Relaxed point defects in BaHf2O20Ti6Li6 (R-3)

Each is one defect in a periodic cell, named by the atoms that it adds and removes. Nearby atoms may have rearranged, and its site needn't be the most stable one. Unless it was free, the lattice is the bulk crystal's, which may come from another functional.

One O vacancy (Ba4Hf8Li24O79Ti24, net moment 2 μB), relaxed in r2SCAN+U:
139
Lattice="-7.895 -4.5582 7.2125 0 9.1163 7.2125 -15.7899 9.1163 7.2125" pbc="T T T"
O -3.913 2.266 2.108
O -1.632 0.418 2.165
Li -3.428 0.526 4.157
Li -5.745 2.716 4.2
Li -2.687 3.651 4.167
O -5.641 -1.602 4.821
O -7.652 2.75 4.818
O -9.579 5.206 4.824
O -1.687 5.227 4.836
O -6.471 5.688 4.819
O -5.154 1.064 5.039
O -4.405 3.966 5.036
Hf -7.89 4.556 5.681
Ti -6.061 -0.115 5.925
Ti -8.685 1.623 5.933
Ti -4.967 5.354 5.914
Ti -10.03 6.694 5.901
Ti -2.127 6.695 5.91
O -8.865 3.256 7.128
O -6.268 4.354 7.12
O -8.483 6.049 7.128
Ba -3.945 2.308 7.219
O -7.257 -1.519 7.311
O -9.484 0.202 7.325
O -6.901 1.291 7.295
Ba -11.814 2.262 7.302
O -11.115 5.363 7.32
O -3.313 5.354 7.298
O -13.423 6.994 7.283
O -5.549 7.052 7.296
O -10.841 8.136 7.296
O -2.964 8.15 7.296
Ti -10.795 -0.772 8.531
Ti -7.092 2.935 8.506
Ti -9.688 4.697 8.521
Ti -14.747 6.026 8.503
Ti -6.862 6.079 8.492
Ti -11.042 9.752 8.473
Ti -3.112 9.752 8.506
Hf -11.816 6.823 8.74
Hf -3.937 6.845 8.748
Hf -7.88 0.008 8.76
O -15.798 4.555 9.322
O -7.869 4.567 9.288
O -11.834 11.385 9.273
O -11.352 0.595 9.447
O -13.524 2.697 9.413
O -5.607 2.737 9.377
O -10.629 3.502 9.379
O -15.307 7.426 9.38
O -7.421 7.469 9.37
O -14.535 10.339 9.448
O -6.663 10.342 9.406
O -9.597 9.558 9.453
O -9.279 -1.138 9.617
O -8.153 1.81 9.59
O -13.243 5.709 9.612
O -5.362 5.727 9.604
O -10.135 6.162 9.629
O -12.085 8.632 9.585
O -4.191 8.646 9.6
Li -17.022 7.75 10.241
Li -13.985 8.625 10.205
Li -13.094 0.922 10.284
Li -10.019 1.874 10.282
Li -12.371 4.035 10.268
Li -9.089 7.695 10.263
Li -6.081 8.68 10.263
Li -16.306 10.856 10.283
Li -8.387 10.891 10.257
Li -10.788 9.497 11.111
Li -13.763 12.251 11.267
Li -7.341 2.729 11.374
Li -15.242 2.807 11.387
Li -17.57 4.972 11.379
Li -9.687 4.986 11.404
Li -14.511 5.93 11.352
Li -6.606 5.859 11.364
Li -10.625 12.678 11.442
O -14.401 14.705 11.923
O -19.477 5.038 12.024
O -11.577 5.094 12.045
O -13.415 7.733 11.986
O -18.355 7.948 12.018
O -10.333 7.924 12.02
O -15.49 11.858 12.066
O -9.108 3.325 12.244
O -16.217 6.265 12.238
O -18.083 10.979 12.243
O -16.977 3.326 12.261
O -14.104 4.155 12.253
O -8.301 6.192 12.263
O -15.88 9.139 12.333
O -10.194 10.876 12.282
O -12.323 12.833 12.327
O -11.841 2.307 12.351
O -7.879 9.108 12.37
Hf -19.768 6.813 12.89
Hf -11.804 6.909 12.902
Hf -15.757 13.691 12.902
Ti -20.51 3.861 13.094
Ti -12.615 3.96 13.127
Ti -16.87 7.634 13.096
Ti -16.615 10.774 13.138
Ti -12.798 14.366 13.146
Ti -8.847 7.569 13.158
Ti -14.168 8.835 13.318
O -20.727 5.531 14.344
O -12.82 5.592 14.336
O -18.129 6.614 14.327
O -10.2 6.631 14.341
O -20.357 8.332 14.338
O -16.407 15.181 14.343
Ba -15.784 4.568 14.407
O -12.392 8.35 14.382
O -16.818 12.36 14.364
O -14.259 13.43 14.411
Ba -15.754 18.178 14.418
O -15.133 7.61 14.536
O -17.391 9.298 14.526
O -14.793 10.398 14.502
Ti -21.541 6.939 15.721
Ti -18.73 8.349 15.73
Ti -14.994 12.057 15.726
Ti -17.604 13.8 15.725
Ti -13.602 6.953 15.773
Hf -15.808 9.122 16.014
O -19.283 9.733 16.608
O -18.533 12.638 16.614
O -17.218 7.973 16.824
O -14.098 8.446 16.833
O -21.956 8.465 16.771
O -16.073 10.907 16.821
O -18.042 15.29 16.812
Li -21.014 10.146 17.496
Li -17.961 10.987 17.485
Li -20.264 13.177 17.472
O -22.003 13.198 19.45
O -19.689 11.421 19.518
